Relaxed surfaces of Y3C2 (P-3m1)

Miller indices refer to the conventional cell with roughly a = 3.6 Å, c = 9.3 Å. A slab's termination, or an adsorbate's site, needn't be the most stable one. Unless it was free, the lattice is the bulk crystal's, which may come from another functional.

A (0001) slab (2 C and 3 Y atoms), relaxed in RPBE:
5
Lattice="3.5965 0 0 -1.7983 3.1147 0 0 0 20.7974" pbc="T T F"
Y 1.798 1.038 7.637
C 0 2.076 8.77
Y 0 0 10.399
C 1.798 1.038 12.027
Y 0 2.076 13.16

A (0001) slab with C added as an adsorbate (7 C and 9 Y atoms), relaxed in RPBE with the first 9 atoms held:
16
Lattice="0 6.2293 0 -5.3948 3.1147 0 0 0 20.7974" pbc="T T F"
Y -1.798 1.038 6.387
Y -3.597 4.153 6.387
Y 0 4.153 6.387
C -3.597 2.076 7.52
C 0 2.076 7.52
C -1.798 5.191 7.52
Y 0 0 9.149
Y -1.798 3.115 9.149
Y -3.597 6.229 9.149
C -1.798 1.038 10.509
C -3.596 4.153 10.769
C 0 4.152 10.769
C -1.798 1.038 11.864
Y -3.783 2.184 12.074
Y -1.798 4.975 12.075
Y -5.207 5.299 12.075

A (0001) slab with O added as an adsorbate (6 C, 1 O and 9 Y atoms), relaxed in RPBE with the first 9 atoms held:
16
Lattice="0 6.2293 0 -5.3948 3.1147 0 0 0 20.7974" pbc="T T F"
Y -1.798 1.038 6.387
Y -3.597 4.153 6.387
Y 0 4.153 6.387
C -3.597 2.076 7.52
C 0 2.076 7.52
C -1.798 5.191 7.52
Y 0 0 9.149
Y -1.798 3.115 9.149
Y -3.597 6.229 9.149
C -1.798 1.038 10.67
C -3.596 4.153 10.671
C -5.394 7.267 10.671
Y 0 1.92 11.94
Y -3.732 2.154 11.94
Y -1.662 5.269 11.94
O 0 0 13.061

A (0001) slab with H added as an adsorbate (6 C, 1 H and 9 Y atoms), relaxed in RPBE with the first 9 atoms held:
16
Lattice="0 6.2293 0 -5.3948 3.1147 0 0 0 20.7974" pbc="T T F"
Y -1.798 1.038 6.387
Y -3.597 4.153 6.387
Y 0 4.153 6.387
C -3.597 2.076 7.52
C 0 2.076 7.52
C -1.798 5.191 7.52
Y 0 0 9.149
Y -1.798 3.115 9.149
Y -3.597 6.229 9.149
C -1.798 1.038 10.74
C -3.595 4.153 10.741
C -5.394 7.266 10.741
Y 0 2 11.918
Y -3.663 2.115 11.917
Y -1.732 5.229 11.918
H -5.394 3.114 13.196

A (0001) slab with H added as an adsorbate (6 C, 1 H and 9 Y atoms), relaxed in RPBE with the first 9 atoms held:
16
Lattice="0 6.2293 0 -5.3948 3.1147 0 0 0 20.7974" pbc="T T F"
Y -1.798 1.038 6.387
Y -3.597 4.153 6.387
Y 0 4.153 6.387
C -3.597 2.076 7.52
C 0 2.076 7.52
C -1.798 5.191 7.52
Y 0 0 9.149
Y -1.798 3.115 9.149
Y -3.597 6.229 9.149
C -1.798 1.038 10.579
C -3.597 4.153 10.87
C 0 4.153 10.87
Y -3.5 2.02 11.923
Y -0.097 2.02 11.923
Y -1.798 5.303 11.923
H -1.798 1.038 13.349

A (0001) slab with OH added as an adsorbate (6 C, 1 H, 1 O and 9 Y atoms), relaxed in RPBE with the first 9 atoms held:
17
Lattice="0 6.2293 0 -5.3948 3.1147 0 0 0 20.7974" pbc="T T F"
Y -1.798 1.038 6.387
Y -3.597 4.153 6.387
Y 0 4.153 6.387
C -3.597 2.076 7.52
C 0 2.076 7.52
C -1.798 5.191 7.52
Y 0 0 9.149
Y -1.798 3.115 9.149
Y -3.597 6.229 9.149
C -3.596 4.164 10.734
C -5.385 7.262 10.734
C -1.808 7.262 10.734
Y -5.322 5.233 11.928
Y -1.871 5.233 11.928
Y -3.596 8.221 11.928
O -3.596 6.229 13.345
H -3.596 6.229 14.313

A (0001) slab with OH added as an adsorbate (6 C, 1 H, 1 O and 9 Y atoms), relaxed in RPBE with the first 9 atoms held:
17
Lattice="0 6.2293 0 -5.3948 3.1147 0 0 0 20.7974" pbc="T T F"
Y -1.798 1.038 6.387
Y -3.597 4.153 6.387
Y 0 4.153 6.387
C -3.597 2.076 7.52
C 0 2.076 7.52
C -1.798 5.191 7.52
Y 0 0 9.149
Y -1.798 3.115 9.149
Y -3.597 6.229 9.149
C -3.597 4.153 10.553
C -1.798 1.038 10.848
C 0 4.153 10.848
Y -3.597 2.179 11.927
Y -5.306 5.14 11.927
Y -1.887 5.14 11.927
O -3.597 4.152 13.447
H -3.598 4.152 14.418
